Relaxed structures from a DFT study of CH3C(CH2)CC(CH2)CH3 adsorbed on Ru(10-11)

They can include metastable forms and reference structures, such as a clean host or a free molecule. Learned potentials proposed many of the starting structures, and made any amorphous part.

A slab (C7H10Ru56), relaxed in rev-vdW-DF2 with the first 28 atoms held:
73
Lattice="9.7555 0 0 -4.8777 9.4871 0 0 0 25" pbc="T T F"
Ru 3.493 0 6
Ru 8.371 1.355 6
Ru 3.493 2.711 6
Ru -1.385 4.066 6
Ru 3.493 5.421 6
Ru -1.385 6.777 6
Ru 3.493 8.132 6
Ru 0.866 0 6.343
Ru 5.743 1.355 6.343
Ru 0.866 2.711 6.343
Ru 5.744 4.066 6.343
Ru 0.866 5.421 6.343
Ru 5.744 6.777 6.343
Ru 0.866 8.132 6.343
Ru 7.241 0 8.058
Ru 2.363 1.355 8.058
Ru 7.241 2.711 8.058
Ru 2.363 4.066 8.058
Ru -2.515 5.421 8.058
Ru 2.363 6.777 8.058
Ru -2.515 8.132 8.058
Ru 4.614 0 8.401
Ru -0.264 1.355 8.401
Ru 4.614 2.711 8.401
Ru -0.264 4.066 8.401
Ru 4.614 5.421 8.401
Ru -0.264 6.777 8.401
Ru 4.614 8.132 8.401
Ru 6.114 4.07 10.138
Ru 6.101 6.776 10.145
Ru 1.216 0.004 10.151
Ru 6.087 1.361 10.153
Ru 1.232 2.714 10.152
Ru 1.236 5.43 10.167
Ru 1.22 8.132 10.158
Ru 8.347 0.006 10.493
Ru 3.471 1.352 10.494
Ru -1.391 2.73 10.496
Ru 3.478 4.047 10.453
Ru -1.382 5.436 10.495
Ru 3.475 6.783 10.475
Ru -1.403 8.133 10.488
Ru 5.01 0.018 12.147
Ru 0.126 1.351 12.146
Ru 5.016 2.708 12.126
Ru 4.988 5.416 12.112
Ru 5.02 8.128 12.144
Ru 0.117 4.113 12.172
Ru 0.124 6.785 12.208
Ru 2.339 0.002 12.423
Ru 7.223 1.366 12.424
Ru 2.366 8.181 12.422
Ru 2.36 2.668 12.466
Ru 7.223 4.055 12.451
Ru 2.456 5.438 12.516
Ru -2.546 6.798 12.484
C 0.346 5.301 13.897
C -2.126 5.525 14.174
H 1.885 3.092 14.334
C 2.483 4.07 14.273
H -2.129 4.377 14.314
C -0.782 6.103 14.341
C 1.68 5.261 14.509
H 3.424 4.005 14.825
H -2.882 5.908 14.876
H 0.094 7.92 15.208
H 2.028 7.281 15.265
C -0.702 7.193 15.401
H -1.65 7.748 15.427
C 2.202 6.233 15.547
H 3.287 6.1 15.663
H -0.542 6.748 16.399
H 1.731 6.057 16.529

A slab (C7H10Ru56), relaxed in rev-vdW-DF2 with the first 28 atoms held:
73
Lattice="9.7555 0 0 -4.8777 9.4871 0 0 0 25" pbc="T T F"
Ru 3.493 0 6
Ru 8.371 1.355 6
Ru 3.493 2.711 6
Ru -1.385 4.066 6
Ru 3.493 5.421 6
Ru -1.385 6.777 6
Ru 3.493 8.132 6
Ru 0.866 0 6.343
Ru 5.743 1.355 6.343
Ru 0.866 2.711 6.343
Ru 5.744 4.066 6.343
Ru 0.866 5.421 6.343
Ru 5.744 6.777 6.343
Ru 0.866 8.132 6.343
Ru 7.241 0 8.058
Ru 2.363 1.355 8.058
Ru 7.241 2.711 8.058
Ru 2.363 4.066 8.058
Ru -2.515 5.421 8.058
Ru 2.363 6.777 8.058
Ru -2.515 8.132 8.058
Ru 4.614 0 8.401
Ru -0.264 1.355 8.401
Ru 4.614 2.711 8.401
Ru -0.264 4.066 8.401
Ru 4.614 5.421 8.401
Ru -0.264 6.777 8.401
Ru 4.614 8.132 8.401
Ru 1.22 0.014 10.141
Ru 1.214 2.723 10.14
Ru 6.109 4.075 10.148
Ru 1.216 5.423 10.142
Ru 1.222 8.132 10.144
Ru 6.112 1.35 10.183
Ru 6.103 6.795 10.153
Ru 3.492 1.379 10.492
Ru 8.34 2.705 10.475
Ru 3.515 4.076 10.503
Ru -1.408 5.433 10.475
Ru 3.489 6.772 10.5
Ru -1.399 8.148 10.479
Ru 3.489 9.464 10.473
Ru 0.107 1.356 12.13
Ru 0.09 4.062 12.146
Ru 0.11 6.775 12.135
Ru 0.121 9.455 12.143
Ru 4.984 2.691 12.196
Ru 4.954 5.447 12.205
Ru 4.991 8.18 12.165
Ru 2.339 0.046 12.409
Ru 2.3 2.712 12.412
Ru 2.294 5.418 12.416
Ru -2.486 6.821 12.448
Ru 2.322 8.108 12.419
Ru 7.265 1.334 12.502
Ru 7.255 4.077 12.466
C 5.787 4.037 13.961
C 5.899 6.531 14.14
C 6.471 1.683 14.443
C 5.387 2.691 14.36
C 5.164 5.291 14.367
H -2.734 6.461 14.388
H 5.463 7.415 14.628
H 3.232 2.842 14.837
H 6.153 0.751 14.929
H 7.423 2.05 14.871
H 3.079 4.834 14.889
H 3.989 1.274 15.166
C 4.158 2.36 15.193
C 3.943 5.411 15.258
H 3.633 6.464 15.323
H 4.305 2.655 16.248
H 4.166 5.055 16.279

A slab (C7H10Ru56), relaxed in rev-vdW-DF2 with the first 28 atoms held:
73
Lattice="9.7555 0 0 -4.8777 9.4871 0 0 0 25" pbc="T T F"
Ru 3.493 0 6
Ru 8.371 1.355 6
Ru 3.493 2.711 6
Ru -1.385 4.066 6
Ru 3.493 5.421 6
Ru -1.385 6.777 6
Ru 3.493 8.132 6
Ru 0.866 0 6.343
Ru 5.743 1.355 6.343
Ru 0.866 2.711 6.343
Ru 5.744 4.066 6.343
Ru 0.866 5.421 6.343
Ru 5.744 6.777 6.343
Ru 0.866 8.132 6.343
Ru 7.241 0 8.058
Ru 2.363 1.355 8.058
Ru 7.241 2.711 8.058
Ru 2.363 4.066 8.058
Ru -2.515 5.421 8.058
Ru 2.363 6.777 8.058
Ru -2.515 8.132 8.058
Ru 4.614 0 8.401
Ru -0.264 1.355 8.401
Ru 4.614 2.711 8.401
Ru -0.264 4.066 8.401
Ru 4.614 5.421 8.401
Ru -0.264 6.777 8.401
Ru 4.614 8.132 8.401
Ru 1.217 0.003 10.141
Ru 6.096 4.075 10.141
Ru 6.102 6.783 10.143
Ru 6.082 1.365 10.159
Ru 1.205 2.714 10.155
Ru 1.22 5.435 10.164
Ru 1.219 8.13 10.166
Ru 8.351 0.007 10.483
Ru 3.467 1.367 10.489
Ru 8.344 2.708 10.491
Ru 3.477 4.066 10.481
Ru -1.373 5.436 10.496
Ru 3.461 6.78 10.498
Ru -1.373 8.128 10.495
Ru 0.122 1.33 12.137
Ru 4.998 2.748 12.14
Ru 5.025 5.433 12.141
Ru 5.029 8.126 12.14
Ru 4.992 0.028 12.165
Ru 0.118 4.05 12.161
Ru 0.175 6.782 12.22
Ru 7.223 1.416 12.435
Ru 2.344 2.662 12.435
Ru 7.203 4.085 12.408
Ru -2.537 6.786 12.413
Ru -2.554 9.483 12.407
Ru 2.428 5.381 12.489
Ru 2.428 8.181 12.485
C 1.3 6.784 14.05
H -0.022 4.327 14.078
C 1.139 4.277 14.082
H -0.005 9.244 14.081
C 1.157 9.29 14.082
H 6.347 0.715 14.622
H 1.447 3.364 14.622
C 1.78 5.503 14.555
C 1.792 8.062 14.553
H 3.744 5.794 15.483
H 3.759 7.742 15.463
C 2.789 5.292 15.67
C 2.818 8.268 15.653
H 3.057 9.338 15.729
H 3.005 4.219 15.765
H 2.391 5.643 16.637
H 2.425 7.941 16.63

A slab (C7H10Ru56), relaxed in rev-vdW-DF2 with the first 28 atoms held:
73
Lattice="9.7555 0 0 -4.8777 9.4871 0 0 0 25" pbc="T T F"
Ru 3.493 0 6
Ru 8.371 1.355 6
Ru 3.493 2.711 6
Ru -1.385 4.066 6
Ru 3.493 5.421 6
Ru -1.385 6.777 6
Ru 3.493 8.132 6
Ru 0.866 0 6.343
Ru 5.743 1.355 6.343
Ru 0.866 2.711 6.343
Ru 5.744 4.066 6.343
Ru 0.866 5.421 6.343
Ru 5.744 6.777 6.343
Ru 0.866 8.132 6.343
Ru 7.241 0 8.058
Ru 2.363 1.355 8.058
Ru 7.241 2.711 8.058
Ru 2.363 4.066 8.058
Ru -2.515 5.421 8.058
Ru 2.363 6.777 8.058
Ru -2.515 8.132 8.058
Ru 4.614 0 8.401
Ru -0.264 1.355 8.401
Ru 4.614 2.711 8.401
Ru -0.264 4.066 8.401
Ru 4.614 5.421 8.401
Ru -0.264 6.777 8.401
Ru 4.614 8.132 8.401
Ru 6.113 1.36 10.138
Ru 6.101 4.066 10.145
Ru 1.232 0.003 10.153
Ru 1.236 2.72 10.168
Ru 1.22 5.422 10.158
Ru 6.094 6.781 10.151
Ru 1.209 8.138 10.153
Ru 8.364 0.019 10.496
Ru 3.477 1.337 10.454
Ru -1.383 2.725 10.495
Ru 3.475 4.072 10.475
Ru -1.403 5.422 10.488
Ru 3.469 6.783 10.493
Ru -1.407 8.129 10.494
Ru 4.987 2.705 12.112
Ru 5.019 5.417 12.144
Ru 0.132 6.795 12.147
Ru 5.003 8.128 12.146
Ru 0.137 9.485 12.126
Ru 0.115 1.403 12.171
Ru 0.123 4.075 12.208
Ru 2.365 5.471 12.422
Ru -2.54 6.779 12.423
Ru 2.345 8.143 12.424
Ru 7.222 1.344 12.45
Ru 2.455 2.728 12.517
Ru 7.209 4.087 12.485
Ru -2.518 9.445 12.466
C 0.338 2.592 13.897
C 7.622 2.81 14.174
H 1.88 0.385 14.335
C 2.476 1.363 14.274
H 7.622 1.661 14.313
C -0.792 3.392 14.341
C 1.673 2.554 14.509
H 3.416 1.298 14.828
H 6.864 3.19 14.876
H 0.075 5.216 15.202
H 2.002 4.57 15.28
C -0.714 4.482 15.4
H -1.666 5.031 15.43
C 2.191 3.523 15.55
H 3.279 3.401 15.658
H -0.547 4.039 16.397
H 1.73 3.332 16.535

A slab (C7H10Ru56), relaxed in rev-vdW-DF2 with the first 28 atoms held:
73
Lattice="9.7555 0 0 -4.8777 9.4871 0 0 0 25" pbc="T T F"
Ru 3.493 0 6
Ru 8.371 1.355 6
Ru 3.493 2.711 6
Ru -1.385 4.066 6
Ru 3.493 5.421 6
Ru -1.385 6.777 6
Ru 3.493 8.132 6
Ru 0.866 0 6.343
Ru 5.743 1.355 6.343
Ru 0.866 2.711 6.343
Ru 5.744 4.066 6.343
Ru 0.866 5.421 6.343
Ru 5.744 6.777 6.343
Ru 0.866 8.132 6.343
Ru 7.241 0 8.058
Ru 2.363 1.355 8.058
Ru 7.241 2.711 8.058
Ru 2.363 4.066 8.058
Ru -2.515 5.421 8.058
Ru 2.363 6.777 8.058
Ru -2.515 8.132 8.058
Ru 4.614 0 8.401
Ru -0.264 1.355 8.401
Ru 4.614 2.711 8.401
Ru -0.264 4.066 8.401
Ru 4.614 5.421 8.401
Ru -0.264 6.777 8.401
Ru 4.614 8.132 8.401
Ru 1.22 0.009 10.096
Ru 6.113 1.37 10.141
Ru 1.226 2.714 10.133
Ru 6.1 4.075 10.145
Ru 6.079 6.793 10.106
Ru 1.217 5.426 10.16
Ru 1.209 8.141 10.169
Ru 8.352 0.002 10.472
Ru 3.487 1.363 10.503
Ru 8.347 2.721 10.471
Ru 3.476 4.059 10.499
Ru -1.414 5.44 10.496
Ru 3.464 6.777 10.477
Ru -1.42 8.134 10.51
Ru 0.168 1.342 12.133
Ru 0.142 4.054 12.136
Ru 5.038 5.448 12.133
Ru 5.001 8.13 12.134
Ru 5.051 0.014 12.217
Ru 5.007 2.718 12.212
Ru 0.137 6.77 12.196
Ru 7.299 1.374 12.418
Ru 7.239 4.055 12.41
Ru 2.37 5.435 12.423
Ru 2.394 8.129 12.432
Ru 2.337 2.736 12.477
Ru -2.551 6.766 12.532
Ru -2.585 9.469 12.528
C -1.041 9.478 13.879
C 3.999 2.485 14.113
H 0.018 6.947 14.085
C -1.147 6.979 14.131
H 2.861 2.535 14.325
C 4.519 1.141 14.374
C -1.639 8.315 14.465
H 4.448 3.283 14.718
H -1.434 6.178 14.827
H 6.323 1.743 15.418
C 5.534 0.978 15.483
H 1.13 9.474 15.457
C -2.484 8.48 15.71
H -3.014 9.443 15.714
H -3.229 7.676 15.792
H 5.029 1.104 16.459
H -1.835 8.435 16.604
